Relaxed structures from a DFT study of RuF adsorbed on Ru(0001) precovered with 7.9 SiF per nm²

They can include metastable forms and reference structures, such as a clean host or a free molecule. Learned potentials proposed many of the starting structures, and made any amorphous part.

A slab (F9Ru65Si8), relaxed in rev-vdW-DF2 with the first 32 atoms held:
82
Lattice="10.8425 0 0 -5.4212 9.3898 0 0 0 22.5" pbc="T T F"
Ru 0 1.565 6
Ru 2.711 1.565 6
Ru 5.421 1.565 6
Ru 8.132 1.565 6
Ru -1.355 3.912 6
Ru 1.355 3.912 6
Ru 4.066 3.912 6
Ru 6.777 3.912 6
Ru -2.711 6.26 6
Ru 0 6.26 6
Ru 2.711 6.26 6
Ru 5.421 6.26 6
Ru -4.066 8.607 6
Ru -1.355 8.607 6
Ru 1.355 8.607 6
Ru 4.066 8.607 6
Ru 1.355 0.783 8.138
Ru 4.066 0.783 8.138
Ru 6.777 0.783 8.138
Ru 9.487 0.783 8.138
Ru 0 3.13 8.138
Ru 2.711 3.13 8.138
Ru 5.421 3.13 8.138
Ru 8.132 3.13 8.138
Ru -1.355 5.477 8.138
Ru 1.355 5.477 8.138
Ru 4.066 5.477 8.138
Ru 6.777 5.477 8.138
Ru -2.711 7.825 8.138
Ru 0 7.825 8.138
Ru 2.711 7.825 8.138
Ru 5.421 7.825 8.138
Ru 0.006 1.568 10.224
Ru 5.42 1.564 10.236
Ru 8.136 1.581 10.246
Ru 2.708 6.249 10.242
Ru 0.005 6.269 10.228
Ru -1.348 8.603 10.25
Ru 1.347 8.602 10.241
Ru 4.088 8.596 10.25
Ru 2.716 1.579 10.252
Ru -1.356 3.895 10.268
Ru 1.364 3.919 10.279
Ru 4.051 3.895 10.276
Ru 6.785 3.913 10.272
Ru -2.708 6.244 10.268
Ru 5.439 6.264 10.271
Ru -4.084 8.599 10.255
Ru 8.126 3.15 12.327
Ru -0.025 7.79 12.321
Ru 5.42 7.792 12.329
Ru 1.365 0.766 12.393
Ru 4.052 0.751 12.403
Ru 6.793 0.769 12.379
Ru 9.468 0.775 12.375
Ru 2.683 3.113 12.398
Ru 5.468 3.144 12.42
Ru -1.358 5.445 12.379
Ru 4.109 5.509 12.418
Ru 6.766 5.461 12.364
Ru -2.757 7.814 12.409
Ru 2.714 7.853 12.388
Ru -0.014 3.148 12.46
Ru 1.314 5.497 12.459
Si 8.136 0.031 14.142
Si -0.019 1.483 14.123
Si 5.48 1.482 14.133
Si 4.109 3.929 14.137
Si 2.71 0.027 14.165
Si 2.782 6.395 14.165
Si -2.434 6.398 14.285
Si 0.294 4.465 14.36
Ru -0.135 6.748 14.538
F -3.317 5.981 15.564
F 8.171 0.058 15.732
F -0.055 1.34 15.711
F 5.534 1.498 15.725
F 4.059 3.904 15.735
F 2.663 0.058 15.758
F 0.769 3.942 15.811
F 2.929 6.465 15.757
F 0.006 8.033 15.92

A slab (F9Ru65Si8), relaxed in rev-vdW-DF2 with the first 32 atoms held:
82
Lattice="10.8425 0 0 -5.4212 9.3898 0 0 0 22.5" pbc="T T F"
Ru 0 1.565 6
Ru 2.711 1.565 6
Ru 5.421 1.565 6
Ru 8.132 1.565 6
Ru -1.355 3.912 6
Ru 1.355 3.912 6
Ru 4.066 3.912 6
Ru 6.777 3.912 6
Ru -2.711 6.26 6
Ru 0 6.26 6
Ru 2.711 6.26 6
Ru 5.421 6.26 6
Ru -4.066 8.607 6
Ru -1.355 8.607 6
Ru 1.355 8.607 6
Ru 4.066 8.607 6
Ru 1.355 0.783 8.138
Ru 4.066 0.783 8.138
Ru 6.777 0.783 8.138
Ru 9.487 0.783 8.138
Ru 0 3.13 8.138
Ru 2.711 3.13 8.138
Ru 5.421 3.13 8.138
Ru 8.132 3.13 8.138
Ru -1.355 5.477 8.138
Ru 1.355 5.477 8.138
Ru 4.066 5.477 8.138
Ru 6.777 5.477 8.138
Ru -2.711 7.825 8.138
Ru 0 7.825 8.138
Ru 2.711 7.825 8.138
Ru 5.421 7.825 8.138
Ru 0.016 1.565 10.232
Ru 5.409 1.556 10.241
Ru 8.136 1.582 10.245
Ru 2.713 6.246 10.232
Ru 0.006 6.257 10.25
Ru -1.346 8.604 10.236
Ru 1.351 8.604 10.228
Ru 4.088 8.596 10.239
Ru 2.723 1.561 10.309
Ru -1.36 3.906 10.286
Ru 1.369 3.902 10.276
Ru 4.054 3.9 10.273
Ru 6.785 3.905 10.261
Ru -2.711 6.245 10.284
Ru 5.427 6.264 10.254
Ru -4.08 8.606 10.261
Ru 8.13 3.147 12.331
Ru -2.749 7.806 12.345
Ru -0.026 7.784 12.302
Ru 5.439 7.803 12.318
Ru 6.799 0.773 12.363
Ru 9.466 0.762 12.364
Ru -0.047 3.132 12.425
Ru 5.469 3.146 12.411
Ru -1.34 5.471 12.382
Ru 1.319 5.511 12.409
Ru 4.112 5.521 12.405
Ru 6.764 5.472 12.359
Ru 2.7 7.849 12.361
Ru 1.364 0.728 12.462
Ru 4.055 0.702 12.498
Ru 2.709 3.119 12.48
Si 8.127 0.001 14.122
Si -0.111 1.501 14.134
Si 5.547 1.542 14.135
Si 2.714 6.403 14.134
Si 1.211 3.993 14.174
Si 4.21 4 14.161
Si -2.77 6.214 14.246
Si 2.672 0.206 14.35
Ru -1.126 7.878 14.496
F 8.122 0.006 15.714
F -0.245 1.465 15.725
F 5.598 1.493 15.733
F 7.455 5.781 15.668
F 2.807 6.503 15.723
F 2.469 0.828 15.823
F 1.148 4.015 15.77
F 4.286 4.025 15.758
F -0.093 7.132 15.891

A slab (F8Ru64Si8), relaxed in rev-vdW-DF2 with the first 32 atoms held:
80
Lattice="10.8425 0 0 -5.4212 9.3898 0 0 0 22.5" pbc="T T F"
Ru 0 1.565 6
Ru 2.711 1.565 6
Ru 5.421 1.565 6
Ru 8.132 1.565 6
Ru -1.355 3.912 6
Ru 1.355 3.912 6
Ru 4.066 3.912 6
Ru 6.777 3.912 6
Ru -2.711 6.26 6
Ru 0 6.26 6
Ru 2.711 6.26 6
Ru 5.421 6.26 6
Ru -4.066 8.607 6
Ru -1.355 8.607 6
Ru 1.355 8.607 6
Ru 4.066 8.607 6
Ru 1.355 0.783 8.138
Ru 4.066 0.783 8.138
Ru 6.777 0.783 8.138
Ru 9.487 0.783 8.138
Ru 0 3.13 8.138
Ru 2.711 3.13 8.138
Ru 5.421 3.13 8.138
Ru 8.132 3.13 8.138
Ru -1.355 5.477 8.138
Ru 1.355 5.477 8.138
Ru 4.066 5.477 8.138
Ru 6.777 5.477 8.138
Ru -2.711 7.825 8.138
Ru 0 7.825 8.138
Ru 2.711 7.825 8.138
Ru 5.421 7.825 8.138
Ru 0.009 1.566 10.23
Ru 5.422 1.567 10.236
Ru 1.374 3.902 10.248
Ru -2.72 6.249 10.245
Ru 2.717 6.253 10.234
Ru 2.717 1.577 10.252
Ru 8.144 1.58 10.256
Ru -1.364 3.899 10.268
Ru 4.055 3.9 10.281
Ru 6.79 3.902 10.258
Ru -0.001 6.277 10.265
Ru 5.425 6.272 10.258
Ru -4.079 8.597 10.269
Ru -1.337 8.588 10.262
Ru 1.34 8.592 10.258
Ru 4.09 8.602 10.254
Ru 8.113 3.141 12.333
Ru -0.001 7.82 12.333
Ru 5.422 7.795 12.336
Ru 1.373 0.771 12.406
Ru 4.055 0.752 12.401
Ru 6.804 0.767 12.387
Ru 9.484 0.78 12.392
Ru 0.001 3.148 12.41
Ru 2.685 3.112 12.389
Ru 5.467 3.144 12.432
Ru 6.726 5.446 12.363
Ru -1.353 5.467 12.413
Ru 1.327 5.478 12.403
Ru 4.102 5.511 12.428
Ru -2.716 7.828 12.418
Ru 2.715 7.854 12.391
Si 8.165 0.017 14.144
Si 5.479 1.476 14.129
Si 0.011 1.567 14.124
Si 4.087 3.926 14.139
Si -2.782 6.217 14.121
Si 2.664 6.351 14.131
Si 2.711 0 14.164
Si 0.002 4.69 14.164
F 8.167 0.022 15.741
F 5.506 1.382 15.727
F 0.003 1.562 15.724
F 4.044 3.903 15.743
F -2.817 6.194 15.721
F 2.596 6.423 15.729
F 2.707 0.005 15.761
F 0 4.689 15.761
